Relaxed crystal structures

LuCl3 (C2/m), relaxed in r2SCAN+rVV10:
{"group": "C2/m", "cell": {"a": 6.645, "b": 11.477, "c": 6.317, "beta": 110.34}, "sites": [["Lu", "4g", 0, 0.1663, 0], ["Cl", "4i", 0.2218, 0, 0.2488], ["Cl", "8j", 0.2578, 0.3225, 0.2429]]}

LiCl (Pm-3m), relaxed in r2SCAN+rVV10:
{"group": "Pm-3m", "cell": {"a": 3.252}, "sites": [["Li", "1a", 0, 0, 0], ["Cl", "1b", 0.5, 0.5, 0.5]]}

LuCl3 (Fm-3m), relaxed in r2SCAN+rVV10:
{"group": "Fm-3m", "cell": {"a": 6.789}, "sites": [["Lu", "4a", 0, 0, 0], ["Cl", "4b", 0.5, 0.5, 0.5], ["Cl", "8c", 0.25, 0.25, 0.25]]}
